Relaxed crystal structures

Cd2Pb2SbP3 (C2), relaxed in r2SCAN+rVV10:
{"group": "C2", "cell": {"a": 13.661, "b": 6.1, "c": 6.171, "beta": 116.48}, "sites": [["Cd", "4c", 0.1374, 0, 0.8618], ["Pb", "4c", 0.1268, 0.5326, 0.3862], ["Sb", "2a", 0, 0.2421, 0], ["P", "2b", 0, 0.7813, 0.5], ["P", "4c", 0.2504, 0.2743, 0.7515]]}

Cd2Sn2BiP3 (C2), relaxed in r2SCAN+rVV10:
{"group": "C2", "cell": {"a": 13.381, "b": 6.028, "c": 6.166, "beta": 116.82}, "sites": [["Cd", "4c", 0.1427, 0, 0.8539], ["Sn", "4c", 0.1271, 0.539, 0.387], ["Bi", "2a", 0, 0.2457, 0], ["P", "2b", 0, 0.7716, 0.5], ["P", "4c", 0.2527, 0.2856, 0.738]]}

Zn2Ge2SbP3 (C2), relaxed in r2SCAN+rVV10:
{"group": "C2", "cell": {"a": 12.313, "b": 5.577, "c": 5.613, "beta": 116.48}, "sites": [["Zn", "4c", 0.1352, 0, 0.8627], ["Ge", "4c", 0.1296, 0.5379, 0.3949], ["Sb", "2a", 0, 0.2629, 0], ["P", "2b", 0, 0.7729, 0.5], ["P", "4c", 0.25, 0.2737, 0.743]]}
